Relaxed structures from a DFT study of the fcc Rh(111) / 14.2 O atoms per nm² / fcc Rh(111) junction

They can include metastable forms and reference structures, such as a clean host or a free molecule. Learned potentials proposed many of the starting structures, and made any amorphous part.

The stack (O8Rh89), relaxed in r2SCAN under constraints:
97
Lattice="8.0627 0 0 -4.0313 6.9825 0 0 0 35" pbc="T T F"
Rh 0 1.552 6.5
Rh 2.688 1.552 6.5
Rh 5.375 1.552 6.5
Rh -1.344 3.879 6.5
Rh 1.344 3.879 6.5
Rh 4.031 3.879 6.5
Rh -2.688 6.207 6.5
Rh 0 6.207 6.5
Rh 2.688 6.207 6.5
Rh 1.344 0.776 8.694
Rh 4.031 0.776 8.694
Rh 6.719 0.776 8.694
Rh 0 3.103 8.694
Rh 2.688 3.103 8.694
Rh 5.375 3.103 8.694
Rh -1.344 5.431 8.694
Rh 1.344 5.431 8.694
Rh 4.031 5.431 8.694
Rh 1.345 2.329 10.842
Rh 0.002 4.654 10.841
Rh 2.686 4.653 10.844
Rh 2.689 0 10.888
Rh 8.06 0.001 10.884
Rh -1.335 2.332 10.876
Rh 4.026 2.331 10.87
Rh 5.375 4.65 10.885
Rh 1.344 6.975 10.867
Rh 5.376 1.552 13.016
Rh 0.002 1.535 13.075
Rh 2.695 1.54 13.078
Rh -1.356 3.888 13.076
Rh 1.343 3.878 13.058
Rh 4.045 3.88 13.074
Rh -2.674 6.215 13.105
Rh -0.007 6.221 13.075
Rh 2.697 6.22 13.071
Rh 0.045 3.13 15.192
Rh 2.62 3.137 15.213
Rh 1.338 5.361 15.204
Rh 3.986 0.747 15.299
Rh 1.321 0.768 15.319
Rh 6.75 0.754 15.297
Rh 5.375 3.138 15.295
Rh -1.362 5.413 15.319
Rh 4.045 5.437 15.273
O -1.247 2.381 16.588
O 3.941 2.376 16.557
O 1.341 6.878 16.559
O 1.303 0.903 17.281
O 1.414 3.905 17.272
O -1.249 5.326 17.281
O 4 5.409 17.267
Rh 0.102 0.03 18.584
Rh 5.489 0.016 18.572
Rh 1.384 2.333 18.621
Rh -1.28 2.359 18.596
Rh 4.108 2.411 18.571
Rh -2.606 4.722 18.584
Rh 0.031 4.677 18.62
Rh 2.722 4.67 18.638
O 3.626 0.538 18.833
Rh 1.35 0.792 20.828
Rh 3.995 0.751 20.777
Rh 6.773 0.788 20.782
Rh 0.02 3.111 20.822
Rh 2.702 3.117 20.834
Rh 5.416 3.14 20.782
Rh -1.322 5.421 20.825
Rh 1.366 5.43 20.832
Rh 4.066 5.446 20.812
Rh 0.016 1.561 23.022
Rh 2.716 1.56 23.003
Rh 5.392 1.557 22.973
Rh -1.324 3.882 23.022
Rh 1.371 3.89 23.019
Rh 4.063 3.885 23.006
Rh -2.658 6.219 23.035
Rh 0.026 6.22 23.002
Rh 2.713 6.225 23.006
Rh 0.031 0.013 25.18
Rh 2.719 0.013 25.18
Rh 5.406 0.013 25.18
Rh -1.312 2.341 25.18
Rh 1.375 2.341 25.18
Rh 4.063 2.341 25.18
Rh -2.656 4.668 25.18
Rh 0.031 4.668 25.18
Rh 2.719 4.668 25.18
Rh 1.375 0.789 27.374
Rh 4.063 0.789 27.374
Rh 6.75 0.789 27.374
Rh 0.031 3.117 27.374
Rh 2.719 3.117 27.374
Rh 5.406 3.117 27.374
Rh -1.312 5.444 27.374
Rh 1.375 5.444 27.374
Rh 4.063 5.444 27.374

The stack (O8Rh89), relaxed in r2SCAN under constraints:
97
Lattice="8.0627 0 0 -4.0313 6.9825 0 0 0 35" pbc="T T F"
Rh 0 1.552 6.5
Rh 2.688 1.552 6.5
Rh 5.375 1.552 6.5
Rh -1.344 3.879 6.5
Rh 1.344 3.879 6.5
Rh 4.031 3.879 6.5
Rh -2.688 6.207 6.5
Rh 0 6.207 6.5
Rh 2.688 6.207 6.5
Rh 1.344 0.776 8.694
Rh 4.031 0.776 8.694
Rh 6.719 0.776 8.694
Rh 0 3.103 8.694
Rh 2.688 3.103 8.694
Rh 5.375 3.103 8.694
Rh -1.344 5.431 8.694
Rh 1.344 5.431 8.694
Rh 4.031 5.431 8.694
Rh 1.344 2.329 10.842
Rh 0.002 4.654 10.841
Rh 2.686 4.654 10.844
Rh 2.689 0 10.888
Rh 8.06 0.001 10.885
Rh -1.335 2.332 10.875
Rh 4.026 2.331 10.869
Rh 5.375 4.65 10.885
Rh 1.344 6.976 10.868
Rh 5.375 1.553 13.015
Rh 0.002 1.536 13.075
Rh 2.695 1.54 13.076
Rh -1.357 3.888 13.076
Rh 1.343 3.878 13.058
Rh 4.045 3.881 13.073
Rh -2.674 6.215 13.105
Rh -0.007 6.221 13.076
Rh 2.697 6.22 13.072
Rh 0.045 3.129 15.192
Rh 2.622 3.136 15.209
Rh 1.339 5.359 15.208
Rh 3.985 0.749 15.299
Rh 1.321 0.769 15.319
Rh 6.75 0.756 15.296
Rh 5.373 3.139 15.295
Rh -1.362 5.414 15.319
Rh 4.045 5.438 15.272
O -1.248 2.383 16.588
O 3.941 2.377 16.558
O 1.341 6.88 16.558
O 1.302 0.906 17.281
O 1.409 3.914 17.271
O -1.252 5.329 17.281
O 3.998 5.411 17.267
Rh 0.1 0.033 18.584
Rh 5.487 0.019 18.572
Rh 1.382 2.338 18.621
Rh -1.282 2.361 18.596
Rh 4.106 2.414 18.572
Rh -2.608 4.725 18.584
Rh 0.029 4.681 18.621
Rh 2.72 4.673 18.638
O 3.624 0.541 18.833
Rh 1.348 0.796 20.827
Rh 3.993 0.754 20.776
Rh 6.771 0.791 20.781
Rh 0.018 3.114 20.822
Rh 2.7 3.12 20.833
Rh 5.414 3.143 20.782
Rh -1.324 5.424 20.826
Rh 1.364 5.433 20.832
Rh 4.064 5.449 20.811
Rh 0.014 1.564 23.022
Rh 2.714 1.563 23.003
Rh 5.39 1.56 22.973
Rh -1.326 3.886 23.022
Rh 1.369 3.893 23.019
Rh 4.061 3.889 23.006
Rh -2.66 6.223 23.035
Rh 0.024 6.224 23.002
Rh 2.711 6.228 23.006
Rh 0.029 0.017 25.18
Rh 2.717 0.017 25.18
Rh 5.404 0.017 25.18
Rh -1.314 2.344 25.18
Rh 1.373 2.344 25.18
Rh 4.061 2.344 25.18
Rh -2.658 4.672 25.18
Rh 0.029 4.672 25.18
Rh 2.717 4.672 25.18
Rh 1.373 0.793 27.374
Rh 4.061 0.793 27.374
Rh 6.748 0.793 27.374
Rh 0.029 3.12 27.374
Rh 2.717 3.12 27.374
Rh 5.404 3.12 27.374
Rh -1.314 5.448 27.374
Rh 1.373 5.448 27.374
Rh 4.061 5.448 27.374

The stack (O8Rh89), relaxed in r2SCAN under constraints:
97
Lattice="8.0627 0 0 -4.0313 6.9825 0 0 0 35" pbc="T T F"
Rh 0 1.552 6.5
Rh 2.688 1.552 6.5
Rh 5.375 1.552 6.5
Rh -1.344 3.879 6.5
Rh 1.344 3.879 6.5
Rh 4.031 3.879 6.5
Rh -2.688 6.207 6.5
Rh 0 6.207 6.5
Rh 2.688 6.207 6.5
Rh 1.344 0.776 8.694
Rh 4.031 0.776 8.694
Rh 6.719 0.776 8.694
Rh 0 3.103 8.694
Rh 2.688 3.103 8.694
Rh 5.375 3.103 8.694
Rh -1.344 5.431 8.694
Rh 1.344 5.431 8.694
Rh 4.031 5.431 8.694
Rh 5.375 0.001 10.867
Rh 1.344 2.333 10.876
Rh 4.033 2.327 10.866
Rh 6.717 2.327 10.866
Rh -2.688 4.655 10.863
Rh -0.002 4.656 10.868
Rh 2.689 4.656 10.868
Rh -1.337 6.981 10.872
Rh 4.025 6.981 10.872
Rh -0.004 1.554 13.069
Rh 2.692 1.554 13.069
Rh 5.375 1.561 13.117
Rh -1.348 3.882 13.063
Rh 1.344 3.876 13.068
Rh 4.036 3.882 13.063
Rh -2.688 6.208 13.063
Rh -0.005 6.217 13.073
Rh 2.693 6.217 13.073
Rh 1.344 0.771 15.246
Rh 0.004 3.111 15.233
Rh 2.684 3.111 15.233
Rh -1.34 5.435 15.243
Rh 1.344 5.431 15.214
Rh 4.028 5.435 15.243
Rh 4.036 0.765 15.286
Rh 6.714 0.765 15.286
Rh 5.375 3.103 15.286
O 1.344 0.787 17.227
O 4.112 0.77 17.243
O 6.638 0.77 17.243
O 0.025 3.142 17.211
O 2.662 3.142 17.211
O 5.375 3.051 17.243
O -1.283 5.427 17.227
O 3.97 5.427 17.227
Rh -0.092 1.551 18.492
Rh 2.779 1.551 18.492
Rh -1.374 3.797 18.513
Rh 4.061 3.797 18.513
Rh 1.344 3.943 18.539
Rh -2.688 6.205 18.479
Rh 0.095 6.25 18.497
Rh 2.593 6.25 18.497
Rh -0.002 0.009 20.717
Rh 2.689 0.009 20.717
Rh 5.375 0.003 20.655
Rh 1.344 2.323 20.708
Rh 4.044 2.317 20.683
Rh 6.706 2.317 20.683
Rh 5.375 4.643 20.705
Rh 0.013 4.657 20.693
Rh 2.675 4.657 20.693
Rh 1.344 0.779 22.88
Rh 4.035 0.779 22.914
Rh 6.715 0.779 22.914
Rh -0.01 3.102 22.918
Rh 2.698 3.102 22.918
Rh 5.375 3.099 22.909
Rh -1.343 5.428 22.911
Rh 1.344 5.445 22.909
Rh 4.031 5.428 22.911
Rh 0 1.553 25.078
Rh 2.688 1.553 25.078
Rh 5.375 1.553 25.078
Rh -1.344 3.881 25.078
Rh 1.344 3.881 25.078
Rh 4.032 3.881 25.078
Rh -2.687 6.208 25.078
Rh 0 6.208 25.078
Rh 2.688 6.208 25.078
Rh 0 0.002 27.272
Rh 2.688 0.002 27.272
Rh 5.375 0.002 27.272
Rh -1.344 2.329 27.272
Rh 1.344 2.329 27.272
Rh 4.032 2.329 27.272
Rh -2.687 4.657 27.272
Rh 0 4.657 27.272
Rh 2.688 4.657 27.272

The stack (O8Rh89), relaxed in r2SCAN under constraints:
97
Lattice="8.0627 0 0 -4.0313 6.9825 0 0 0 35" pbc="T T F"
Rh 0 1.552 6.5
Rh 2.688 1.552 6.5
Rh 5.375 1.552 6.5
Rh -1.344 3.879 6.5
Rh 1.344 3.879 6.5
Rh 4.031 3.879 6.5
Rh -2.688 6.207 6.5
Rh 0 6.207 6.5
Rh 2.688 6.207 6.5
Rh 1.344 0.776 8.694
Rh 4.031 0.776 8.694
Rh 6.719 0.776 8.694
Rh 0 3.103 8.694
Rh 2.688 3.103 8.694
Rh 5.375 3.103 8.694
Rh -1.344 5.431 8.694
Rh 1.344 5.431 8.694
Rh 4.031 5.431 8.694
Rh -0.001 0.001 10.846
Rh -1.345 2.33 10.846
Rh 1.342 2.329 10.849
Rh 2.682 0.004 10.87
Rh 5.381 0.004 10.872
Rh 4.028 2.326 10.886
Rh 0 4.648 10.871
Rh -2.688 4.657 10.887
Rh 2.692 4.653 10.867
Rh 0.006 1.551 13.041
Rh 0.001 6.207 13.018
Rh 5.357 1.549 13.074
Rh 2.698 1.552 13.087
Rh -1.349 3.898 13.08
Rh 1.353 3.89 13.082
Rh 4.025 3.878 13.09
Rh -2.676 6.2 13.08
Rh 2.68 6.199 13.071
Rh 1.308 0.802 15.218
Rh 6.755 0.789 15.202
Rh 0.018 3.067 15.209
Rh 4.02 0.808 15.312
Rh 5.345 3.114 15.294
Rh -1.372 5.421 15.313
Rh 1.382 5.413 15.288
Rh 4.037 5.394 15.276
Rh 2.731 3.121 15.354
O 2.609 0.047 16.606
O 5.46 0.02 16.579
O -0.225 1.679 16.635
O 0.035 4.575 16.579
O 2.621 3.003 17.323
O 5.442 2.991 17.339
O 4.064 5.448 17.265
Rh -1.063 2.254 18.378
Rh 3.995 2.224 18.576
Rh -2.614 4.609 18.575
Rh 0.056 4.65 18.591
Rh 2.669 4.575 18.57
Rh -1.242 6.905 18.61
Rh 1.384 6.93 18.595
Rh 4.099 6.856 18.701
O 0.681 1.685 19.018
Rh 5.454 1.485 20.749
Rh -1.269 3.796 20.737
Rh 2.805 1.482 20.787
Rh 1.435 3.818 20.763
Rh 4.103 3.794 20.837
Rh -2.568 6.095 20.824
Rh 0.087 6.137 20.785
Rh 2.721 6.096 20.817
Rh 0.131 1.483 20.88
Rh 1.417 0.696 23.027
Rh 4.122 0.701 22.996
Rh 6.808 0.706 23.015
Rh 0.076 3.023 23.017
Rh 2.759 3.017 22.99
Rh 5.462 3.019 22.975
Rh -1.261 5.349 22.996
Rh 1.43 5.358 22.999
Rh 4.111 5.355 22.998
Rh -1.269 2.244 25.173
Rh 1.419 2.244 25.173
Rh 4.107 2.244 25.173
Rh -2.612 4.572 25.173
Rh 0.075 4.572 25.173
Rh 2.763 4.572 25.173
Rh -3.956 6.899 25.173
Rh -1.269 6.899 25.173
Rh 1.419 6.899 25.173
Rh 0.075 1.469 27.368
Rh 2.763 1.469 27.368
Rh 5.45 1.469 27.368
Rh -1.269 3.796 27.368
Rh 1.419 3.796 27.368
Rh 4.107 3.796 27.368
Rh -2.612 6.124 27.368
Rh 0.075 6.124 27.368
Rh 2.763 6.124 27.368

The stack (O8Rh89), relaxed in r2SCAN under constraints:
97
Lattice="8.0627 0 0 -4.0313 6.9825 0 0 0 35" pbc="T T F"
Rh 0 1.552 6.5
Rh 2.688 1.552 6.5
Rh 5.375 1.552 6.5
Rh -1.344 3.879 6.5
Rh 1.344 3.879 6.5
Rh 4.031 3.879 6.5
Rh -2.688 6.207 6.5
Rh 0 6.207 6.5
Rh 2.688 6.207 6.5
Rh 1.344 0.776 8.694
Rh 4.031 0.776 8.694
Rh 6.719 0.776 8.694
Rh 0 3.103 8.694
Rh 2.688 3.103 8.694
Rh 5.375 3.103 8.694
Rh -1.344 5.431 8.694
Rh 1.344 5.431 8.694
Rh 4.031 5.431 8.694
Rh 2.684 0.002 10.868
Rh 5.379 0.002 10.868
Rh 1.347 2.329 10.867
Rh 4.031 2.328 10.867
Rh 6.715 2.329 10.867
Rh 0 4.65 10.867
Rh 2.689 4.655 10.867
Rh 5.374 4.655 10.867
Rh 4.031 6.979 10.867
Rh 0 6.207 13.009
Rh 0 1.554 13.054
Rh 2.691 1.565 13.076
Rh 5.371 1.565 13.075
Rh -1.356 3.878 13.074
Rh 1.356 3.878 13.074
Rh 4.031 3.881 13.12
Rh -2.697 6.199 13.075
Rh 2.697 6.199 13.075
Rh 1.336 0.781 15.234
Rh 4.031 0.782 15.207
Rh 6.726 0.781 15.234
Rh 0 3.097 15.234
Rh -1.35 5.428 15.211
Rh 1.35 5.428 15.211
Rh 2.69 3.106 15.315
Rh 5.373 3.106 15.315
Rh 4.031 5.43 15.315
O 0 6.21 16.566
O 1.441 0.723 17.213
O 6.621 0.723 17.213
O 0 3.217 17.213
O 2.718 3.124 17.278
O 5.344 3.124 17.278
O 4.031 5.399 17.278
Rh 0 1.554 18.445
Rh 2.762 1.561 18.493
Rh 5.301 1.561 18.493
Rh -1.386 3.942 18.493
Rh 1.386 3.942 18.493
Rh -2.656 6.143 18.493
Rh 2.656 6.143 18.493
Rh 0 6.208 18.557
O 4.031 3.883 19.631
Rh 0 0.026 20.749
Rh 2.687 0.002 20.725
Rh 5.375 0.002 20.725
Rh 4.031 2.239 20.692
Rh -1.324 2.318 20.747
Rh 1.323 2.318 20.747
Rh -2.607 4.704 20.692
Rh 0 4.655 20.724
Rh 2.607 4.704 20.692
Rh 1.346 0.777 22.92
Rh 4.031 0.789 22.943
Rh 6.717 0.777 22.92
Rh 0 3.108 22.921
Rh -1.353 5.427 22.943
Rh 1.353 5.427 22.943
Rh 2.69 3.107 22.967
Rh 5.373 3.107 22.967
Rh 4.031 5.43 22.967
Rh 0 1.555 25.113
Rh 2.687 1.555 25.113
Rh 5.375 1.555 25.113
Rh -1.344 3.882 25.113
Rh 1.344 3.882 25.113
Rh 4.031 3.882 25.113
Rh -2.688 6.21 25.113
Rh 0 6.21 25.113
Rh 2.687 6.21 25.113
Rh 0 0.003 27.308
Rh 2.687 0.003 27.308
Rh 5.375 0.003 27.308
Rh -1.344 2.331 27.308
Rh 1.344 2.331 27.308
Rh 4.031 2.331 27.308
Rh -2.688 4.658 27.308
Rh 0 4.658 27.308
Rh 2.687 4.658 27.308

The stack (O8Rh90), relaxed in r2SCAN under constraints:
98
Lattice="8.0627 0 0 -4.0313 6.9825 0 0 0 35" pbc="T T F"
Rh 0 1.552 6.5
Rh 2.688 1.552 6.5
Rh 5.375 1.552 6.5
Rh -1.344 3.879 6.5
Rh 1.344 3.879 6.5
Rh 4.031 3.879 6.5
Rh -2.688 6.207 6.5
Rh 0 6.207 6.5
Rh 2.688 6.207 6.5
Rh 1.344 0.776 8.694
Rh 4.031 0.776 8.694
Rh 6.719 0.776 8.694
Rh 0 3.103 8.694
Rh 2.688 3.103 8.694
Rh 5.375 3.103 8.694
Rh -1.344 5.431 8.694
Rh 1.344 5.431 8.694
Rh 4.031 5.431 8.694
Rh 5.375 0.001 10.868
Rh -1.344 2.329 10.867
Rh 1.344 2.334 10.875
Rh 4.031 2.329 10.867
Rh -2.688 4.656 10.867
Rh 0 4.656 10.868
Rh 2.688 4.656 10.868
Rh -1.339 6.981 10.875
Rh 4.027 6.981 10.875
Rh -0.003 1.555 13.074
Rh 2.69 1.555 13.074
Rh 5.375 1.557 13.072
Rh -1.347 3.88 13.072
Rh 1.344 3.87 13.07
Rh 4.034 3.88 13.072
Rh -2.688 6.206 13.075
Rh -0.009 6.214 13.071
Rh 2.696 6.214 13.071
Rh 1.344 5.433 15.199
Rh 1.344 0.777 15.265
Rh 4.035 0.769 15.258
Rh 6.715 0.769 15.258
Rh 0.006 3.113 15.259
Rh 2.681 3.113 15.259
Rh 5.375 3.106 15.263
Rh -1.333 5.434 15.259
Rh 4.021 5.434 15.259
O 4.055 0.733 17.247
O 6.695 0.733 17.247
O 1.344 0.779 17.246
O 0.028 3.151 17.247
O 2.659 3.151 17.247
O -1.291 5.436 17.247
O 3.979 5.436 17.247
O 5.375 3.107 17.25
Rh 5.375 1.547 18.592
Rh 0 1.555 18.56
Rh 2.687 1.555 18.56
Rh -1.337 3.886 18.593
Rh 1.344 3.938 18.584
Rh 4.024 3.886 18.593
Rh -2.688 6.21 18.56
Rh 0.048 6.182 18.584
Rh 2.639 6.182 18.584
Rh 0.013 0.011 20.8
Rh 2.674 0.011 20.8
Rh -1.343 2.329 20.779
Rh 1.344 2.314 20.799
Rh 4.03 2.329 20.779
Rh -2.688 4.659 20.779
Rh 0.008 4.662 20.767
Rh 2.679 4.662 20.767
Rh 1.344 6.975 20.766
Rh 1.344 0.778 22.974
Rh 4.034 0.78 22.998
Rh 6.716 0.78 22.998
Rh -0.002 3.109 22.997
Rh 2.689 3.109 22.997
Rh 5.375 3.106 22.995
Rh -1.343 5.431 22.998
Rh 1.344 5.434 22.988
Rh 4.03 5.431 22.998
Rh 0 1.555 25.164
Rh 2.688 1.555 25.164
Rh 5.375 1.555 25.164
Rh -1.344 3.883 25.164
Rh 1.344 3.883 25.164
Rh 4.031 3.883 25.164
Rh -2.688 6.21 25.164
Rh 0 6.21 25.164
Rh 2.688 6.21 25.164
Rh 0 0.004 27.359
Rh 2.688 0.004 27.359
Rh 5.375 0.004 27.359
Rh -1.344 2.331 27.359
Rh 1.344 2.331 27.359
Rh 4.031 2.331 27.359
Rh -2.688 4.659 27.359
Rh 0 4.659 27.359
Rh 2.688 4.659 27.359

The stack (O8Rh89), relaxed in r2SCAN under constraints:
97
Lattice="8.0627 0 0 -4.0313 6.9825 0 0 0 35" pbc="T T F"
Rh 0 1.552 6.5
Rh 2.688 1.552 6.5
Rh 5.375 1.552 6.5
Rh -1.344 3.879 6.5
Rh 1.344 3.879 6.5
Rh 4.031 3.879 6.5
Rh -2.688 6.207 6.5
Rh 0 6.207 6.5
Rh 2.688 6.207 6.5
Rh 1.344 0.776 8.694
Rh 4.031 0.776 8.694
Rh 6.719 0.776 8.694
Rh 0 3.103 8.694
Rh 2.688 3.103 8.694
Rh 5.375 3.103 8.694
Rh -1.344 5.431 8.694
Rh 1.344 5.431 8.694
Rh 4.031 5.431 8.694
Rh 1.346 2.321 10.85
Rh -0.005 4.66 10.85
Rh 2.682 4.651 10.845
Rh 8.057 0.002 10.883
Rh -1.337 2.331 10.862
Rh 4.032 2.328 10.869
Rh 5.375 4.648 10.883
Rh -1.345 6.981 10.874
Rh 1.345 6.981 10.868
Rh 5.353 1.539 13.049
Rh 2.703 1.536 13.065
Rh -0.021 1.553 13.095
Rh -1.352 3.861 13.095
Rh 1.333 3.873 13.063
Rh 4.045 3.877 13.06
Rh -2.666 6.22 13.09
Rh -0.006 6.229 13.065
Rh 2.693 6.222 13.059
Rh 1.333 0.791 15.237
Rh 2.679 3.113 15.151
Rh -1.337 5.414 15.238
Rh 1.348 5.42 15.152
Rh 6.675 0.742 15.27
Rh 5.324 3.082 15.269
Rh 0.122 3.175 15.315
Rh 4.058 5.446 15.261
O -1.286 2.362 16.531
O 3.89 2.308 16.571
O 1.255 6.871 16.571
Rh 3.385 0.403 16.921
O 1.217 3.806 17.144
O 1.472 0.876 17.262
O 3.98 5.402 17.253
O -1.195 5.493 17.263
Rh 0.032 0.031 18.533
Rh -2.647 4.668 18.532
Rh 5.439 0.002 18.593
Rh 6.704 2.319 18.564
Rh 1.349 2.366 18.609
Rh 4.065 2.384 18.592
Rh 0.035 4.641 18.611
Rh 2.682 4.654 18.628
O 2.688 0.004 19.702
Rh 1.288 0.838 20.785
Rh 4.122 0.832 20.766
Rh 6.746 0.777 20.769
Rh 0.014 3.114 20.827
Rh 2.702 3.128 20.823
Rh 5.387 3.13 20.769
Rh -1.32 5.356 20.784
Rh 1.369 5.436 20.822
Rh 4.029 5.432 20.813
Rh 0.015 1.561 23.006
Rh 2.703 1.56 23.017
Rh 5.396 1.564 22.984
Rh -1.33 3.891 23.006
Rh 1.358 3.89 23.009
Rh 4.051 3.89 23
Rh -2.676 6.216 23.038
Rh 0.013 6.219 23.017
Rh 2.706 6.221 23
Rh 0.015 0.011 25.181
Rh 2.703 0.011 25.181
Rh 5.39 0.011 25.181
Rh -1.329 2.339 25.181
Rh 1.359 2.339 25.181
Rh 4.046 2.339 25.181
Rh -2.673 4.666 25.181
Rh 0.015 4.666 25.181
Rh 2.703 4.666 25.181
Rh 1.359 0.787 27.375
Rh 4.046 0.787 27.375
Rh 6.734 0.787 27.375
Rh 0.015 3.115 27.375
Rh 2.702 3.115 27.375
Rh 5.39 3.115 27.375
Rh -1.329 5.442 27.375
Rh 1.359 5.442 27.375
Rh 4.046 5.442 27.375

The stack (O8Rh87), relaxed in r2SCAN under constraints:
95
Lattice="8.0627 0 0 -4.0313 6.9825 0 0 0 35" pbc="T T F"
Rh 0 1.552 6.5
Rh 2.688 1.552 6.5
Rh 5.375 1.552 6.5
Rh -1.344 3.879 6.5
Rh 1.344 3.879 6.5
Rh 4.031 3.879 6.5
Rh -2.688 6.207 6.5
Rh 0 6.207 6.5
Rh 2.688 6.207 6.5
Rh 1.344 0.776 8.694
Rh 4.031 0.776 8.694
Rh 6.719 0.776 8.694
Rh 0 3.103 8.694
Rh 2.688 3.103 8.694
Rh 5.375 3.103 8.694
Rh -1.344 5.431 8.694
Rh 1.344 5.431 8.694
Rh 4.031 5.431 8.694
Rh 0 0.015 10.848
Rh 5.375 0.015 10.848
Rh 2.688 0.02 10.855
Rh 1.338 2.339 10.883
Rh 4.037 2.339 10.883
Rh 6.719 2.326 10.878
Rh -2.683 4.667 10.861
Rh -0.004 4.667 10.861
Rh 2.688 4.661 10.858
Rh 2.688 1.593 13.038
Rh 1.322 3.929 13.032
Rh 4.053 3.929 13.032
Rh 2.688 6.151 13.043
Rh -1.344 3.895 13.081
Rh -2.652 6.219 13.066
Rh -0.035 6.219 13.066
Rh 0.06 1.586 13.163
Rh 5.315 1.586 13.163
O 6.719 0.714 14.194
O 2.688 1.925 14.964
O 1.372 4.1 14.974
O 4.003 4.1 14.974
Rh -1.344 5.367 15.118
Rh 1.393 0.661 15.607
Rh 3.983 0.661 15.607
Rh -0.029 3.037 15.674
Rh 5.404 3.037 15.674
Rh 2.688 5.309 15.667
O 1.317 6.506 16.323
O 4.058 6.506 16.323
O 6.719 1.818 16.382
O -1.343 5.192 17.067
Rh 1.326 2.014 18.097
Rh 4.05 2.014 18.097
Rh -1.343 6.806 18.149
Rh 0.045 4.25 18.169
Rh 5.331 4.25 18.169
Rh 2.688 4.3 18.178
Rh 6.719 1.936 18.306
Rh 1.352 6.619 18.26
Rh 4.024 6.619 18.26
Rh 1.349 0.439 20.382
Rh 4.027 0.439 20.382
Rh 6.719 0.412 20.428
Rh 2.688 2.745 20.363
Rh 0.015 2.755 20.389
Rh 5.361 2.755 20.389
Rh -1.343 5.092 20.376
Rh 1.342 5.068 20.388
Rh 4.034 5.068 20.388
Rh 0.008 1.205 22.593
Rh 2.688 1.202 22.594
Rh 5.368 1.205 22.593
Rh -1.343 3.526 22.578
Rh 1.351 3.524 22.589
Rh 4.025 3.524 22.589
Rh 2.688 5.846 22.595
Rh -2.688 5.857 22.576
Rh 0.002 5.857 22.576
Rh 1.344 1.977 24.759
Rh 4.032 1.977 24.759
Rh 6.719 1.977 24.759
Rh 0 4.304 24.759
Rh 2.688 4.304 24.759
Rh 5.375 4.304 24.759
Rh -1.343 6.632 24.759
Rh 1.344 6.632 24.759
Rh 4.032 6.632 24.759
Rh 1.344 0.425 26.953
Rh 4.032 0.425 26.953
Rh 6.719 0.425 26.953
Rh 0 2.752 26.953
Rh 2.688 2.752 26.953
Rh 5.375 2.752 26.953
Rh -1.343 5.08 26.953
Rh 1.344 5.08 26.953
Rh 4.032 5.08 26.953

The stack (O8Rh90), relaxed in r2SCAN under constraints:
98
Lattice="8.0627 0 0 -4.0313 6.9825 0 0 0 35" pbc="T T F"
Rh 0 1.552 6.5
Rh 2.688 1.552 6.5
Rh 5.375 1.552 6.5
Rh -1.344 3.879 6.5
Rh 1.344 3.879 6.5
Rh 4.031 3.879 6.5
Rh -2.688 6.207 6.5
Rh 0 6.207 6.5
Rh 2.688 6.207 6.5
Rh 1.344 0.776 8.694
Rh 4.031 0.776 8.694
Rh 6.719 0.776 8.694
Rh 0 3.103 8.694
Rh 2.688 3.103 8.694
Rh 5.375 3.103 8.694
Rh -1.344 5.431 8.694
Rh 1.344 5.431 8.694
Rh 4.031 5.431 8.694
Rh 6.717 2.323 10.845
Rh 5.37 4.653 10.845
Rh 5.379 0.004 10.887
Rh 1.337 2.325 10.871
Rh 4.035 2.328 10.868
Rh -0.014 4.646 10.855
Rh 2.694 4.653 10.888
Rh -1.35 6.976 10.87
Rh 4.027 6.98 10.864
Rh 2.673 1.544 13.024
Rh 0.018 1.541 13.094
Rh 5.368 1.462 13.127
Rh -1.269 3.923 13.072
Rh 1.366 3.886 13.054
Rh 3.949 3.918 13.128
Rh -2.687 6.229 13.095
Rh 0.018 6.222 13.052
Rh 2.701 6.214 13.102
O 5.382 3.107 14.227
Rh 0.04 3.099 15.207
Rh -1.328 5.467 15.208
Rh 4.043 0.721 15.309
Rh 1.311 0.757 15.312
Rh 2.647 3.139 15.309
Rh 1.415 5.47 15.319
Rh 6.708 0.765 15.358
Rh 4.017 5.425 15.36
Rh 5.68 3.281 16.442
O 1.275 2.323 16.643
O 4.013 2.317 16.555
O -1.382 6.926 16.642
O -0.723 4.238 16.657
O 6.718 0.804 17.372
O 1.308 5.41 17.362
O 4.055 5.417 17.372
Rh 1.299 2.288 18.648
Rh -0.124 4.583 18.632
Rh -1.401 6.965 18.649
Rh 3.92 2.264 18.656
Rh 6.644 2.334 18.706
Rh 2.647 4.592 18.656
Rh 5.342 4.588 18.707
Rh 1.268 6.979 18.655
Rh 4.025 6.98 18.69
Rh 1.291 3.857 20.842
Rh -0.047 6.173 20.842
Rh -0.045 1.513 20.874
Rh 2.626 1.516 20.851
Rh 5.303 1.503 20.867
Rh -1.402 3.846 20.851
Rh 3.955 3.841 20.865
Rh -2.742 6.186 20.873
Rh 2.635 6.176 20.934
Rh 1.293 0.747 23.07
Rh 3.98 0.746 23.052
Rh 6.665 0.755 23.069
Rh -0.057 3.078 23.085
Rh 2.636 3.075 23.053
Rh 5.329 3.077 23.089
Rh -1.395 5.395 23.085
Rh 1.283 5.396 23.062
Rh 3.985 5.395 23.068
Rh 1.29 2.297 25.242
Rh 3.978 2.297 25.242
Rh 6.665 2.297 25.242
Rh -0.054 4.624 25.242
Rh 2.634 4.624 25.242
Rh 5.321 4.624 25.242
Rh -1.398 6.952 25.242
Rh 1.29 6.952 25.242
Rh 3.978 6.952 25.242
Rh -0.054 1.521 27.437
Rh 2.634 1.521 27.437
Rh 5.321 1.521 27.437
Rh -1.398 3.848 27.437
Rh 1.29 3.848 27.437
Rh 3.978 3.848 27.437
Rh -2.741 6.176 27.437
Rh -0.054 6.176 27.437
Rh 2.634 6.176 27.437
